Relaxed crystal structures

W3Fe (P4/mmm), relaxed in r2SCAN:
{"group": "P4/mmm", "cell": {"a": 3.741, "c": 4.319}, "sites": [["W", "1a", 0, 0, 0], ["W", "2e", 0, 0.5, 0.5], ["Fe", "1c", 0.5, 0.5, 0]]}

Re3Fe (Pm-3m), relaxed in r2SCAN:
{"group": "Pm-3m", "cell": {"a": 3.816}, "sites": [["Fe", "1a", 0, 0, 0], ["Re", "3c", 0, 0.5, 0.5]]}
